Relaxed structures from a DFT study of a Si dangling bond (backed by two C and one N) near the interface of nitrided SiO2 on 4H-SiC(11-20)

They can include metastable forms and reference structures, such as a clean host or a free molecule. Learned potentials proposed many of the starting structures, and made any amorphous part.

A periodic cell (C68H3N12O60Si107, charge -1), relaxed in r2SCAN:
250
Lattice="10.6618 0 0 0 10.0772 0 0.2082 1.0451 27.3764" pbc="T T T"
Si 2.638 0.171 0.6
C 2.726 2.132 0.558
Si 0.95 2.882 0.636
Si 8.018 0.402 0.73
Si 9.953 5.387 0.687
Si 6.199 7.817 0.715
C 6.305 9.69 0.7
Si 6.269 2.854 0.781
N 0.879 4.645 0.848
Si 4.59 5.287 0.776
Si 0.938 7.842 0.773
N 1.007 9.606 0.846
N 7.856 2.153 0.902
N 6.215 4.607 0.892
N 4.625 7.039 0.902
N 10.011 7.138 0.895
C 0.044 2.129 2.127
C 8.937 4.669 2.121
C 7.207 7.173 2.149
C 3.621 9.66 2.124
Si 0.078 0.24 2.171
Si 5.379 0.265 2.201
C 5.35 2.148 2.24
Si 3.585 2.746 2.203
Si 8.914 2.779 2.175
C 3.586 4.643 2.215
Si 1.822 5.274 2.203
Si 7.167 5.285 2.198
C 1.877 7.155 2.216
Si 3.648 7.754 2.209
Si 8.982 7.801 2.182
C 8.965 9.702 2.154
Si 2.722 0.221 3.713
Si 8.072 0.251 3.737
C 2.697 2.12 3.722
C 8.067 2.153 3.744
Si 0.921 2.754 3.722
C 0.938 4.647 3.743
Si 9.824 5.285 3.728
C 9.833 7.186 3.745
Si 6.301 7.801 3.736
C 0.941 9.689 3.735
C 6.289 9.693 3.725
Si 6.274 2.769 3.764
C 6.288 4.663 3.754
Si 4.497 5.276 3.763
C 4.52 7.177 3.762
Si 0.96 7.796 3.755
Si 0.064 0.242 5.284
Si 5.398 0.242 5.276
C 0.053 2.135 5.267
C 5.385 2.137 5.284
Si 3.603 2.753 5.277
Si 8.942 2.764 5.29
C 3.608 4.643 5.285
C 8.942 4.654 5.266
Si 1.83 5.275 5.286
Si 7.168 5.285 5.292
C 1.845 7.173 5.282
C 7.179 7.18 5.272
Si 3.624 7.799 5.292
Si 8.953 7.803 5.288
C 3.617 9.688 5.26
C 8.948 9.691 5.274
C 2.721 2.136 6.815
C 8.053 2.141 6.821
Si 0.942 2.759 6.817
Si 6.276 2.763 6.827
C 0.945 4.647 6.816
C 6.278 4.653 6.822
Si 4.5 5.279 6.828
Si 9.833 5.281 6.817
C 4.509 7.176 6.823
C 9.839 7.177 6.815
Si 0.954 7.798 6.822
Si 6.285 7.802 6.817
C 0.951 9.688 6.82
C 6.281 9.69 6.809
Si 2.726 10.32 6.817
Si 8.059 10.325 6.823
C 10.718 2.136 8.346
C 8.944 4.649 8.346
C 1.846 7.171 8.343
C 7.176 7.178 8.344
C 5.388 2.141 8.352
Si 3.613 2.761 8.367
Si 8.939 2.759 8.378
C 3.61 4.65 8.355
Si 1.833 5.277 8.36
Si 7.171 5.283 8.364
Si 3.619 7.801 8.366
Si 8.952 7.803 8.359
C 3.615 9.691 8.354
C 8.947 9.691 8.355
Si 5.393 10.325 8.354
Si 10.723 10.32 8.373
C 2.719 2.138 9.901
C 8.059 2.146 9.914
Si 0.939 2.749 9.898
Si 6.284 2.764 9.899
C 0.942 4.645 9.891
C 6.274 4.654 9.89
Si 4.505 5.281 9.896
Si 9.823 5.283 9.894
C 4.515 7.182 9.898
C 9.847 7.176 9.878
Si 0.961 7.797 9.884
Si 6.292 7.807 9.888
C 0.952 9.677 9.91
C 6.283 9.694 9.878
Si 2.724 10.32 9.908
Si 8.064 10.335 9.908
C 10.726 2.096 11.399
C 5.378 2.152 11.42
C 3.627 4.66 11.426
C 8.911 4.668 11.41
Si 1.848 5.284 11.423
Si 7.155 5.291 11.429
C 1.858 7.185 11.399
C 7.177 7.186 11.414
Si 3.63 7.807 11.445
Si 8.975 7.788 11.431
C 8.943 9.681 11.441
Si 5.398 10.329 11.414
Si 3.582 2.766 11.46
Si 8.973 2.782 11.521
C 3.61 9.703 11.453
Si 10.722 10.301 11.471
C 9.89 7.144 12.948
C 6.285 9.684 12.95
C 7.965 2.076 13.024
C 2.635 2.16 13.026
Si 0.796 2.768 12.997
Si 6.243 2.768 12.982
C 0.982 4.673 12.959
C 6.27 4.661 13.012
Si 9.851 5.19 12.961
Si 4.483 5.288 12.995
C 4.55 7.173 13.011
Si 0.986 7.779 12.963
Si 6.314 7.797 12.973
Si 8.065 10.283 13.012
Si 2.689 10.356 13.002
C 0.948 9.662 13.075
Si 9.266 2.971 14.001
N 2.013 7.124 14.243
N 5.207 2.147 14.257
N 3.499 4.633 14.318
N 7.312 7.143 14.278
N 10.623 1.933 14.4
Si 3.618 2.875 14.446
Si 1.889 5.388 14.398
Si 8.941 7.798 14.417
N 9.001 9.56 14.352
Si 5.342 10.464 14.361
Si 7.221 5.387 14.478
Si 3.584 7.835 14.469
C 3.647 9.697 14.476
C 8.953 4.718 14.614
Si 10.594 10.289 14.58
H 3.136 10.051 15.382
O 6.342 10.127 15.582
O 0.917 5.164 15.72
O 6.381 4.942 15.794
O 9.65 7.132 15.753
Si 9.978 5.521 15.919
O 4.175 7.336 15.907
O 3.129 2.525 15.988
O 0.435 9.821 16.104
O 4.113 4.693 17.164
Si 5.699 5.058 17.226
Si 6.395 10.018 17.157
Si 3.315 3.311 17.401
O 9.562 5.084 17.431
Si 4.628 7.608 17.426
O 5.135 9.129 17.636
O 7.767 9.326 17.597
Si 0.516 9.945 17.721
O 6.435 1.414 17.778
O 5.819 6.568 17.78
O 0.349 1.42 18.131
O 1.881 3.548 18.084
O 6.384 4.006 18.244
O 1.946 9.453 18.305
O 4.213 2.484 18.489
O 3.417 7.348 18.468
O 10.074 9.118 18.599
Si 5.82 2.565 18.699
Si 0.921 2.636 19.007
Si 9.887 5.021 19
Si 8.518 9.27 19.016
O 0.455 6.031 19.346
Si 2.745 8.515 19.353
O 10.314 3.528 19.457
O 7.881 8.018 19.817
O 8.633 5.487 19.93
O 8.257 10.582 19.948
O 3.948 9.318 20.073
O 6.293 2.33 20.216
O 1.795 2.13 20.273
O 1.798 7.912 20.526
Si 0.671 6.79 20.76
Si 8.441 6.862 20.782
Si 7.199 1.211 20.955
O 9.908 7.403 21.248
Si 4.559 9.785 21.485
O 6.142 10.161 21.474
Si 2.335 1.825 21.746
O 3.735 1.04 21.858
O 1.051 5.719 21.925
O 7.474 6.626 22.049
O 8.056 1.97 22.11
O 1.166 0.961 22.475
O 4.305 8.587 22.543
O 2.624 3.163 22.622
O 9.69 4.115 22.647
O 7.007 4.218 22.947
Si 8.332 3.277 23.033
Si 0.186 5.154 23.174
Si 6.843 5.795 23.3
O 5.305 6.304 23.558
Si 4.943 7.882 23.843
O 10.177 6.362 23.982
O 6.398 8.53 24.056
Si 1.024 10.833 24.072
Si 2.314 3.385 24.196
O 1.203 4.539 24.262
O 10.137 10.708 24.443
O 1.917 9.58 24.521
O 8.594 2.783 24.562
O 7.687 5.983 24.681
O 1.649 2.05 24.821
O 8.888 8.259 25.049
O 7.561 10.524 25.01
O 3.606 3.738 25.083
Si 9.096 6.659 25.124
O 4.014 8.219 25.138
Si 8.898 1.331 25.194
Si 7.433 8.935 25.199
Si 2.856 9.17 25.773
Si 4.047 3.992 26.617
O 9.537 6.122 26.584
O 6.906 8.4 26.621
O 3.398 10.492 26.61
O 9.172 1.316 26.779
O 5.601 3.475 26.824
H 0.417 3.618 26.775
O 4.117 5.621 26.838
O 1.889 8.367 26.792
H 5.974 11.082 27.187

A periodic cell (C68H3N12O60Si107, net moment 1 μB), relaxed in r2SCAN:
250
Lattice="10.6618 0 0 0 10.0772 0 0.2082 1.0451 27.3764" pbc="T T T"
Si 2.633 0.172 0.597
C 2.722 2.133 0.56
Si 0.947 2.883 0.634
Si 8.014 0.403 0.725
Si 9.949 5.388 0.68
Si 6.195 7.818 0.71
C 6.301 9.691 0.7
Si 6.266 2.856 0.78
Si 4.586 5.288 0.776
Si 0.933 7.844 0.77
N 1.003 9.607 0.849
N 7.851 2.153 0.907
N 0.874 4.646 0.851
N 6.21 4.608 0.896
N 4.621 7.04 0.906
N 10.008 7.139 0.898
C 0.04 2.13 2.131
C 8.932 4.67 2.122
C 3.616 9.661 2.127
Si 0.073 0.241 2.169
Si 5.374 0.266 2.198
C 5.346 2.149 2.243
Si 3.581 2.747 2.2
Si 8.91 2.78 2.174
C 3.581 4.644 2.218
Si 1.817 5.275 2.202
Si 7.163 5.287 2.196
C 1.872 7.156 2.219
C 7.202 7.174 2.151
Si 3.643 7.755 2.207
Si 8.977 7.801 2.179
C 8.96 9.703 2.156
Si 2.717 0.221 3.71
Si 8.068 0.251 3.733
C 2.692 2.12 3.726
C 8.062 2.153 3.749
Si 0.917 2.754 3.721
C 0.933 4.647 3.747
Si 9.82 5.285 3.725
C 9.828 7.186 3.748
Si 6.296 7.801 3.732
C 0.937 9.689 3.739
C 6.284 9.693 3.727
Si 6.269 2.769 3.761
C 6.283 4.663 3.758
Si 4.492 5.277 3.761
C 4.515 7.178 3.765
Si 0.955 7.796 3.754
Si 0.059 0.242 5.282
Si 5.392 0.241 5.271
C 0.049 2.136 5.275
C 5.38 2.137 5.287
Si 3.598 2.753 5.274
Si 8.937 2.764 5.287
C 3.602 4.643 5.289
C 8.937 4.654 5.273
Si 1.824 5.275 5.284
Si 7.162 5.286 5.289
C 1.839 7.173 5.287
C 7.173 7.18 5.275
Si 3.618 7.799 5.29
Si 8.948 7.803 5.285
C 3.612 9.688 5.264
C 8.943 9.691 5.277
C 2.715 2.135 6.82
C 8.047 2.14 6.827
Si 0.939 2.759 6.816
Si 6.269 2.763 6.823
C 0.94 4.647 6.823
C 6.272 4.652 6.826
Si 4.495 5.279 6.825
Si 9.828 5.283 6.816
C 4.502 7.176 6.828
C 9.834 7.177 6.821
Si 0.949 7.799 6.821
Si 6.279 7.802 6.813
C 0.946 9.688 6.826
C 6.276 9.69 6.812
Si 2.721 10.319 6.814
Si 8.053 10.322 6.817
C 7.17 7.177 8.347
Si 5.387 10.322 8.348
C 5.38 2.139 8.355
C 10.713 2.135 8.358
Si 3.603 2.761 8.364
Si 8.936 2.76 8.366
C 3.605 4.65 8.362
C 8.938 4.649 8.357
Si 1.829 5.28 8.359
Si 7.163 5.284 8.359
C 1.838 7.175 8.354
Si 3.614 7.801 8.364
Si 8.946 7.799 8.355
C 3.609 9.691 8.358
C 8.943 9.689 8.357
Si 10.719 10.319 8.37
C 2.711 2.137 9.912
C 8.043 2.137 9.907
Si 0.932 2.755 9.903
Si 6.266 2.765 9.89
C 0.938 4.644 9.897
C 6.273 4.654 9.897
Si 4.498 5.283 9.896
Si 9.823 5.276 9.899
C 4.509 7.18 9.903
C 9.839 7.172 9.888
Si 0.955 7.796 9.891
Si 6.286 7.803 9.884
C 0.947 9.686 9.921
C 6.278 9.69 9.879
Si 2.723 10.318 9.908
Si 8.056 10.32 9.898
C 5.382 2.149 11.422
C 10.704 2.13 11.442
C 8.923 4.642 11.446
C 3.618 4.659 11.434
Si 1.833 5.269 11.428
Si 7.15 5.287 11.437
C 1.849 7.176 11.414
C 7.178 7.184 11.414
Si 3.63 7.801 11.448
Si 8.965 7.8 11.424
C 8.941 9.692 11.44
Si 5.398 10.325 11.412
Si 8.921 2.748 11.46
Si 3.593 2.767 11.454
C 3.611 9.698 11.454
Si 10.718 10.309 11.475
C 2.668 2.147 13.037
C 8.015 2.122 13.034
Si 0.894 2.725 13.009
Si 6.249 2.772 12.979
C 0.93 4.627 12.977
C 6.266 4.662 13.015
Si 4.481 5.291 12.996
Si 9.844 5.283 12.957
C 4.553 7.174 13.014
C 9.889 7.172 12.955
Si 0.996 7.79 12.972
Si 6.319 7.799 12.973
C 6.292 9.693 12.95
Si 2.706 10.339 13.005
Si 8.069 10.297 13.008
C 0.951 9.678 13.077
N 2.014 7.108 14.239
N 10.579 2.001 14.323
N 5.224 2.143 14.257
N 3.491 4.628 14.312
N 7.322 7.141 14.274
N 9.009 9.579 14.347
Si 1.881 5.373 14.411
Si 8.936 7.817 14.435
Si 5.348 10.457 14.371
Si 8.99 2.765 14.536
Si 3.643 2.875 14.469
C 8.995 4.676 14.55
Si 7.237 5.382 14.466
Si 3.59 7.824 14.479
C 3.651 9.689 14.482
Si 10.598 10.327 14.564
H 3.141 10.044 15.387
O 6.352 10.115 15.579
O 0.917 5.156 15.73
O 9.645 7.115 15.748
O 6.45 4.935 15.805
Si 9.978 5.504 15.919
O 4.183 7.322 15.906
O 3.143 2.523 15.997
O 0.442 9.894 16.081
O 4.15 4.684 17.131
Si 5.733 5.052 17.23
Si 6.399 10.018 17.162
Si 3.334 3.319 17.415
O 9.536 5.06 17.412
Si 4.638 7.599 17.43
O 5.137 9.124 17.623
O 7.775 9.332 17.588
Si 0.53 9.971 17.715
O 6.421 1.416 17.769
O 5.839 6.568 17.768
O 0.384 1.443 18.122
O 1.899 3.574 18.084
O 6.405 4.002 18.251
O 1.957 9.439 18.266
O 4.223 2.499 18.505
O 3.424 7.338 18.463
O 10.081 9.14 18.571
Si 5.832 2.564 18.711
Si 0.94 2.658 19.012
Si 9.871 5.021 18.992
Si 8.527 9.277 19.011
O 0.432 6.043 19.316
Si 2.744 8.511 19.341
O 10.319 3.536 19.446
O 7.887 8.018 19.795
O 8.616 5.487 19.914
O 8.266 10.584 19.944
O 3.943 9.316 20.062
O 6.307 2.326 20.221
O 1.809 2.147 20.273
O 1.784 7.912 20.5
Si 0.659 6.788 20.741
Si 8.431 6.862 20.773
Si 7.208 1.202 20.962
O 9.899 7.402 21.233
Si 4.561 9.779 21.477
O 6.146 10.146 21.458
Si 2.347 1.829 21.748
O 3.745 1.04 21.844
O 1.038 5.711 21.898
O 7.463 6.628 22.036
O 8.058 1.961 22.119
O 1.174 0.966 22.471
O 4.303 8.583 22.535
O 2.64 3.166 22.622
O 9.688 4.112 22.641
O 7.006 4.218 22.937
Si 8.33 3.276 23.035
Si 0.183 5.154 23.161
Si 6.839 5.795 23.293
O 5.303 6.304 23.555
Si 4.94 7.882 23.84
O 10.176 6.364 23.97
O 6.394 8.532 24.054
Si 1.022 10.84 24.067
Si 2.315 3.391 24.192
O 1.206 4.547 24.246
O 10.134 10.715 24.436
O 1.912 9.585 24.522
O 8.589 2.788 24.566
O 7.688 5.983 24.67
O 1.646 2.058 24.817
O 8.887 8.26 25.047
O 7.56 10.525 25.014
O 3.603 3.742 25.085
Si 9.097 6.66 25.114
O 4.01 8.222 25.134
Si 8.896 1.333 25.192
Si 7.431 8.936 25.196
Si 2.852 9.172 25.769
Si 4.043 3.994 26.616
O 9.537 6.124 26.578
O 6.905 8.4 26.621
O 3.394 10.492 26.613
O 9.171 1.319 26.779
O 5.596 3.476 26.827
H 0.411 3.618 26.776
O 4.112 5.622 26.842
O 1.888 8.368 26.794
H 5.97 11.083 27.186

A periodic cell (C68H3N12O60Si107, charge +1), relaxed in r2SCAN:
250
Lattice="10.6618 0 0 0 10.0772 0 0.2082 1.0451 27.3764" pbc="T T T"
Si 2.632 0.173 0.595
C 2.722 2.134 0.56
Si 0.947 2.884 0.632
Si 8.014 0.404 0.723
Si 9.949 5.389 0.677
Si 6.194 7.82 0.707
C 6.3 9.693 0.701
Si 6.266 2.857 0.778
Si 4.585 5.29 0.773
Si 0.932 7.845 0.769
N 7.851 2.154 0.91
N 0.873 4.646 0.853
N 6.209 4.609 0.898
N 4.621 7.041 0.908
N 10.007 7.139 0.901
N 1.002 9.608 0.852
C 0.039 2.132 2.133
C 8.932 4.671 2.124
C 3.615 9.663 2.129
Si 0.072 0.243 2.167
Si 5.372 0.268 2.196
C 5.345 2.15 2.245
Si 3.58 2.748 2.197
Si 8.91 2.781 2.172
C 3.58 4.645 2.219
Si 1.817 5.277 2.199
Si 7.162 5.289 2.194
C 1.871 7.158 2.222
C 7.201 7.176 2.153
Si 3.642 7.757 2.205
Si 8.976 7.803 2.178
C 8.959 9.704 2.158
Si 2.716 0.223 3.707
Si 8.066 0.252 3.73
C 2.692 2.122 3.728
Si 0.917 2.756 3.718
C 0.932 4.649 3.749
Si 9.819 5.287 3.721
Si 6.295 7.803 3.728
C 0.936 9.691 3.742
C 6.283 9.695 3.729
C 8.061 2.155 3.752
Si 6.269 2.771 3.759
C 6.282 4.665 3.76
Si 4.492 5.278 3.757
C 4.514 7.179 3.767
C 9.827 7.188 3.751
Si 0.954 7.798 3.751
Si 0.058 0.243 5.279
Si 5.391 0.243 5.268
C 0.048 2.137 5.278
C 5.379 2.138 5.29
Si 3.598 2.755 5.269
Si 8.937 2.766 5.284
C 3.601 4.645 5.291
C 8.936 4.655 5.275
Si 1.824 5.277 5.28
Si 7.161 5.288 5.285
C 1.838 7.175 5.29
C 7.172 7.182 5.278
Si 3.617 7.801 5.286
Si 8.946 7.804 5.281
C 3.611 9.69 5.267
C 8.942 9.693 5.28
C 2.715 2.137 6.823
C 8.046 2.141 6.832
Si 0.939 2.761 6.811
Si 6.268 2.765 6.818
C 0.939 4.649 6.826
C 6.272 4.654 6.829
Si 4.494 5.281 6.82
Si 9.828 5.285 6.81
C 4.501 7.177 6.831
C 9.833 7.178 6.824
Si 0.948 7.801 6.817
Si 6.277 7.803 6.808
C 0.945 9.69 6.83
C 6.275 9.691 6.815
Si 2.72 10.32 6.81
Si 8.052 10.323 6.813
Si 5.385 10.323 8.344
C 5.379 2.14 8.359
C 10.712 2.136 8.363
Si 3.603 2.763 8.358
Si 8.938 2.763 8.356
C 3.605 4.652 8.364
C 8.937 4.65 8.36
Si 1.83 5.283 8.352
Si 7.161 5.287 8.354
C 1.837 7.177 8.358
C 7.168 7.179 8.35
Si 3.613 7.803 8.36
Si 8.944 7.801 8.35
C 3.608 9.693 8.362
C 8.943 9.69 8.362
Si 10.719 10.319 8.366
C 2.713 2.138 9.916
C 8.038 2.134 9.912
Si 0.938 2.759 9.893
Si 6.259 2.768 9.886
C 0.938 4.647 9.899
C 6.272 4.655 9.9
Si 4.496 5.286 9.89
Si 9.826 5.283 9.886
C 4.507 7.182 9.906
C 9.838 7.175 9.893
Si 0.956 7.799 9.887
Si 6.283 7.803 9.88
C 0.946 9.688 9.926
C 6.276 9.692 9.884
Si 2.724 10.318 9.905
Si 8.053 10.314 9.894
C 5.383 2.15 11.426
Si 3.594 2.77 11.449
Si 8.938 2.758 11.417
C 8.923 4.644 11.449
C 3.618 4.661 11.436
Si 1.838 5.277 11.419
Si 7.144 5.292 11.432
C 1.847 7.181 11.42
C 7.176 7.185 11.419
Si 3.631 7.804 11.446
Si 8.961 7.799 11.42
C 8.941 9.694 11.447
Si 5.397 10.324 11.41
C 10.708 2.131 11.451
C 3.609 9.7 11.46
Si 10.721 10.305 11.472
Si 9.859 5.302 12.933
C 2.677 2.145 13.046
Si 0.93 2.739 12.987
Si 6.218 2.782 12.981
C 0.934 4.633 12.98
C 6.261 4.664 13.018
Si 4.473 5.297 12.994
C 4.55 7.177 13.017
C 9.884 7.174 12.968
Si 1.001 7.79 12.978
Si 6.314 7.798 12.973
C 6.291 9.696 12.956
Si 2.711 10.336 13.01
Si 8.069 10.27 13.01
C 7.993 2.111 13.054
C 0.948 9.683 13.085
N 2.013 7.111 14.248
N 10.558 2.012 14.342
N 5.223 2.147 14.267
Si 9.095 2.874 14.263
N 3.492 4.631 14.314
N 7.317 7.134 14.28
Si 1.89 5.379 14.42
Si 8.928 7.807 14.45
N 9.004 9.572 14.358
Si 5.349 10.457 14.383
Si 3.643 2.88 14.485
Si 7.204 5.386 14.474
Si 3.594 7.825 14.487
C 3.652 9.691 14.49
C 8.983 4.665 14.571
Si 10.595 10.301 14.572
H 3.143 10.045 15.398
O 6.369 10.128 15.58
O 0.92 5.144 15.73
O 6.46 4.921 15.823
O 9.636 7.094 15.755
O 4.194 7.318 15.904
O 3.132 2.526 16.002
Si 9.994 5.497 15.953
O 0.444 9.906 16.082
O 4.15 4.679 17.131
Si 5.729 5.051 17.25
Si 6.404 10.023 17.168
Si 3.332 3.317 17.43
O 9.535 5.03 17.421
Si 4.638 7.604 17.434
O 5.136 9.131 17.61
O 7.781 9.336 17.587
Si 0.535 9.975 17.73
O 6.432 1.433 17.75
O 5.84 6.571 17.767
O 0.379 1.451 18.113
O 1.896 3.573 18.091
O 6.404 4.002 18.264
O 1.964 9.447 18.264
O 4.226 2.489 18.503
O 3.417 7.342 18.452
O 10.082 9.136 18.563
Si 5.834 2.559 18.722
Si 0.942 2.652 19.027
Si 9.868 5.012 19.014
Si 8.528 9.27 19.017
O 0.425 6.042 19.312
Si 2.746 8.512 19.346
O 10.318 3.526 19.459
O 7.883 8.005 19.782
O 8.607 5.481 19.916
O 8.269 10.577 19.944
O 3.954 9.304 20.061
O 6.308 2.308 20.223
O 1.816 2.128 20.271
O 1.777 7.913 20.492
Si 0.654 6.788 20.743
Si 8.423 6.859 20.778
Si 7.212 1.19 20.975
O 9.892 7.405 21.224
Si 4.565 9.767 21.483
O 6.152 10.131 21.46
O 3.751 1.031 21.838
Si 2.352 1.819 21.754
O 1.032 5.708 21.891
O 7.454 6.626 22.036
O 8.062 1.955 22.121
O 1.178 0.956 22.47
O 4.3 8.572 22.536
O 2.644 3.159 22.618
O 9.689 4.107 22.637
O 7.007 4.214 22.933
Si 8.331 3.273 23.038
Si 0.183 5.15 23.161
Si 6.836 5.788 23.297
O 5.3 6.297 23.56
Si 4.939 7.874 23.845
O 10.175 6.361 23.966
O 6.391 8.528 24.054
Si 1.022 10.835 24.069
Si 2.317 3.387 24.189
O 1.211 4.545 24.241
O 10.134 10.713 24.436
O 1.912 9.581 24.524
O 8.589 2.787 24.568
O 7.689 5.977 24.67
O 1.647 2.055 24.815
O 8.885 8.257 25.046
O 7.559 10.523 25.014
O 3.605 3.74 25.083
Si 9.096 6.657 25.112
O 4.01 8.217 25.139
Si 8.896 1.331 25.192
Si 7.431 8.933 25.195
Si 2.852 9.169 25.77
Si 4.044 3.994 26.613
O 9.538 6.123 26.577
O 6.906 8.399 26.622
O 3.393 10.489 26.616
O 9.171 1.317 26.78
O 5.596 3.475 26.829
H 0.408 3.618 26.777
O 4.111 5.622 26.842
O 1.889 8.367 26.798
H 5.97 11.085 27.186

A periodic cell (C68H3N12O60Si107, charge -1), relaxed in r2SCAN:
250
Lattice="10.6618 0 0 0 10.0772 0 0.2082 1.0451 27.3764" pbc="T T T"
Si 2.634 0.171 0.599
C 2.722 2.132 0.561
Si 0.946 2.882 0.637
Si 8.015 0.402 0.727
Si 9.949 5.387 0.683
Si 6.196 7.817 0.712
C 6.302 9.691 0.7
Si 6.265 2.854 0.782
N 0.875 4.645 0.85
Si 4.587 5.288 0.779
Si 0.935 7.842 0.771
N 1.004 9.606 0.847
N 7.852 2.153 0.905
N 6.211 4.607 0.895
N 4.622 7.04 0.904
N 10.009 7.138 0.896
C 0.04 2.129 2.13
C 8.933 4.669 2.122
C 7.204 7.172 2.15
C 3.618 9.66 2.125
Si 0.075 0.24 2.171
Si 5.375 0.264 2.201
C 5.346 2.148 2.242
Si 3.581 2.746 2.204
Si 8.91 2.778 2.176
C 3.581 4.643 2.218
Si 1.818 5.274 2.205
Si 7.163 5.285 2.199
C 1.873 7.155 2.217
Si 3.645 7.754 2.21
Si 8.979 7.8 2.181
C 8.961 9.702 2.154
Si 2.718 0.22 3.713
Si 8.068 0.249 3.736
C 2.692 2.119 3.724
C 8.062 2.152 3.746
Si 0.917 2.753 3.725
C 0.934 4.646 3.746
Si 9.82 5.284 3.729
C 9.829 7.185 3.746
Si 6.297 7.8 3.735
C 0.937 9.688 3.737
C 6.285 9.692 3.726
Si 6.27 2.768 3.765
C 6.284 4.662 3.757
Si 4.493 5.275 3.765
C 4.516 7.176 3.764
Si 0.956 7.795 3.756
Si 0.06 0.24 5.286
Si 5.393 0.24 5.275
C 0.049 2.134 5.272
C 5.38 2.136 5.285
Si 3.598 2.751 5.279
Si 8.937 2.762 5.291
C 3.603 4.642 5.288
C 8.938 4.652 5.271
Si 1.825 5.273 5.289
Si 7.163 5.284 5.293
C 1.841 7.171 5.285
C 7.174 7.178 5.273
Si 3.619 7.797 5.294
Si 8.949 7.801 5.288
C 3.613 9.687 5.261
C 8.944 9.69 5.274
C 2.715 2.134 6.817
C 8.047 2.138 6.822
Si 0.938 2.757 6.822
Si 6.269 2.761 6.828
C 0.94 4.646 6.821
C 6.273 4.651 6.824
Si 4.495 5.277 6.831
Si 9.829 5.28 6.822
C 4.503 7.174 6.826
C 9.835 7.175 6.817
Si 0.95 7.797 6.825
Si 6.28 7.8 6.817
C 0.946 9.686 6.823
C 6.276 9.688 6.809
Si 2.721 10.317 6.818
Si 8.055 10.321 6.822
C 1.839 7.172 8.35
C 7.171 7.175 8.343
C 5.379 2.138 8.352
C 10.713 2.133 8.354
Si 3.603 2.758 8.37
Si 8.935 2.757 8.373
C 3.605 4.648 8.36
C 8.939 4.647 8.355
Si 1.828 5.277 8.366
Si 7.164 5.281 8.365
Si 3.615 7.799 8.369
Si 8.947 7.798 8.359
C 3.61 9.688 8.355
C 8.944 9.687 8.354
Si 5.388 10.321 8.354
Si 10.719 10.317 8.375
C 2.709 2.135 9.908
C 8.046 2.138 9.902
Si 0.927 2.752 9.911
Si 6.271 2.761 9.897
C 0.938 4.641 9.894
C 6.273 4.651 9.894
Si 4.499 5.28 9.902
Si 9.821 5.271 9.909
C 4.511 7.177 9.9
C 9.84 7.168 9.882
Si 0.955 7.794 9.894
Si 6.289 7.802 9.889
C 0.946 9.683 9.917
C 6.279 9.689 9.876
Si 2.721 10.316 9.912
Si 8.058 10.324 9.904
C 5.381 2.148 11.418
C 10.701 2.128 11.436
C 8.923 4.639 11.443
C 3.619 4.656 11.432
Si 1.829 5.263 11.435
Si 7.155 5.282 11.442
C 1.853 7.171 11.408
C 7.179 7.181 11.41
Si 8.969 7.801 11.426
C 3.612 9.694 11.45
C 8.94 9.69 11.434
Si 5.4 10.326 11.415
Si 8.911 2.74 11.496
Si 3.594 2.763 11.459
Si 3.631 7.798 11.45
Si 10.715 10.311 11.481
C 9.894 7.169 12.94
C 6.292 9.69 12.946
C 2.665 2.146 13.027
C 8.022 2.121 13.031
Si 0.869 2.713 13.027
Si 6.277 2.762 12.983
C 0.928 4.622 12.973
C 6.27 4.659 13.012
Si 4.488 5.285 12.999
Si 9.833 5.269 12.975
C 4.555 7.17 13.013
Si 0.992 7.789 12.966
Si 6.323 7.8 12.976
Si 2.699 10.34 13.001
Si 8.07 10.318 13.011
C 0.952 9.672 13.071
N 5.222 2.137 14.249
N 2.014 7.103 14.229
N 10.601 1.99 14.317
N 3.491 4.623 14.309
N 7.325 7.146 14.268
N 9.013 9.574 14.331
Si 1.874 5.366 14.406
Si 8.943 7.822 14.422
Si 5.346 10.455 14.363
Si 3.643 2.869 14.456
C 8.998 4.688 14.544
Si 7.264 5.378 14.458
Si 3.585 7.821 14.473
C 3.647 9.685 14.474
Si 10.592 10.35 14.562
Si 8.911 2.673 14.802
H 3.136 10.042 15.379
O 6.329 10.09 15.581
O 0.916 5.164 15.729
O 9.659 7.138 15.74
O 6.434 4.956 15.786
Si 9.966 5.514 15.892
O 4.169 7.323 15.911
O 3.15 2.519 15.993
O 0.439 9.881 16.081
O 4.148 4.688 17.129
Si 5.736 5.05 17.211
Si 6.394 10.008 17.157
Si 3.333 3.323 17.402
O 9.536 5.104 17.408
Si 4.637 7.591 17.429
O 5.137 9.111 17.638
O 7.768 9.319 17.59
Si 0.524 9.966 17.702
O 6.399 1.387 17.801
O 5.836 6.56 17.773
O 0.398 1.431 18.138
O 1.898 3.579 18.076
O 6.405 3.998 18.234
O 1.948 9.424 18.263
O 4.216 2.511 18.509
O 3.43 7.329 18.477
O 10.08 9.143 18.58
Si 5.827 2.568 18.702
Si 0.937 2.666 18.999
Si 9.872 5.032 18.973
Si 8.525 9.284 19.005
O 0.44 6.044 19.325
Si 2.741 8.508 19.335
O 10.316 3.545 19.433
O 7.891 8.033 19.813
O 8.624 5.495 19.916
O 8.263 10.592 19.942
O 3.93 9.328 20.063
O 6.305 2.348 20.221
O 1.804 2.176 20.277
O 1.791 7.911 20.511
Si 0.665 6.789 20.743
Si 8.439 6.868 20.771
Si 7.202 1.216 20.948
O 9.906 7.401 21.245
Si 4.556 9.791 21.468
O 6.139 10.163 21.454
Si 2.344 1.843 21.742
O 3.738 1.048 21.85
O 1.045 5.715 21.908
O 7.471 6.631 22.039
O 8.053 1.965 22.117
O 1.171 0.979 22.471
O 4.306 8.595 22.532
O 2.64 3.173 22.628
O 9.687 4.116 22.645
O 7.005 4.222 22.943
Si 8.328 3.278 23.031
Si 0.183 5.158 23.162
Si 6.842 5.801 23.291
O 5.304 6.312 23.551
Si 4.941 7.89 23.833
O 10.176 6.366 23.975
O 6.395 8.537 24.053
Si 1.022 10.845 24.065
Si 2.312 3.394 24.195
O 1.201 4.547 24.254
O 10.135 10.718 24.437
O 1.911 9.589 24.52
O 8.587 2.789 24.564
O 7.685 5.988 24.673
O 1.645 2.06 24.821
O 7.56 10.527 25.014
O 3.601 3.746 25.088
Si 9.095 6.661 25.117
O 4.01 8.226 25.129
O 8.887 8.262 25.05
Si 8.896 1.336 25.191
Si 7.431 8.938 25.197
Si 2.852 9.175 25.767
Si 4.043 3.994 26.62
O 9.535 6.124 26.58
O 6.903 8.401 26.62
O 3.394 10.494 26.61
O 9.171 1.32 26.778
O 5.596 3.476 26.827
H 0.413 3.618 26.777
O 4.112 5.623 26.843
O 1.888 8.37 26.79
H 5.971 11.082 27.186
